Relaxed structures: HfS2 on ZrNI

In the stack, the two sheets are strained by up to about 3% to share a cell.

The stack (Hf7I14N14S14Zr14), relaxed in r2SCAN+rVV10:
63
Lattice="9.7322 0 0 4.8661 8.4283 0 0 0 27.4211" pbc="T T F"
I 2.086 0.401 6.969
I 8.342 1.606 6.969
I 4.866 2.809 6.969
I 11.122 4.013 6.969
I 7.647 5.218 6.969
I 4.171 6.421 6.969
I 10.427 7.626 6.969
Zr 0 0 9.186
Zr 6.256 1.204 9.186
Zr 2.781 2.408 9.187
Zr 9.037 3.613 9.186
Zr 5.561 4.816 9.186
Zr 11.817 6.02 9.186
Zr 8.343 7.224 9.186
N 4.171 0.802 9.603
N 10.427 2.007 9.602
N 6.952 3.211 9.603
N 3.475 4.415 9.603
N 9.732 5.619 9.603
N 6.257 6.823 9.602
N 12.512 8.027 9.602
N 9.731 0 11.35
N 6.256 1.205 11.352
N 2.782 2.409 11.352
N 9.037 3.612 11.353
N 5.561 4.815 11.352
N 11.817 6.02 11.353
N 8.342 7.224 11.352
Zr 4.172 0.803 11.769
Zr 10.427 2.007 11.768
Zr 6.951 3.211 11.77
Zr 3.475 4.414 11.769
Zr 9.732 5.619 11.77
Zr 6.257 6.823 11.766
Zr 12.512 8.027 11.768
I 2.081 0.408 13.978
I 8.336 1.6 13.988
I 4.868 2.81 13.997
I 11.121 4.014 13.995
I 7.652 5.221 13.989
I 4.175 6.416 13.978
I 10.426 7.625 13.995
S 5.872 0.974 17.564
S 9.352 2.178 17.567
S 3.091 3.381 17.564
S 6.561 4.582 17.567
S 10.041 5.789 17.562
S 13.516 6.998 17.577
S 7.265 8.192 17.577
Hf 0.31 0.171 18.987
Hf 3.787 1.375 18.981
Hf 7.262 2.577 18.98
Hf 10.738 3.783 18.983
Hf 4.481 4.985 18.983
Hf 7.958 6.187 18.984
Hf 11.43 7.395 18.983
S 7.954 0.576 20.399
S 1.703 1.775 20.399
S 5.175 2.979 20.399
S 8.652 4.182 20.398
S 12.127 5.388 20.398
S 5.872 6.59 20.4
S 9.348 7.796 20.398
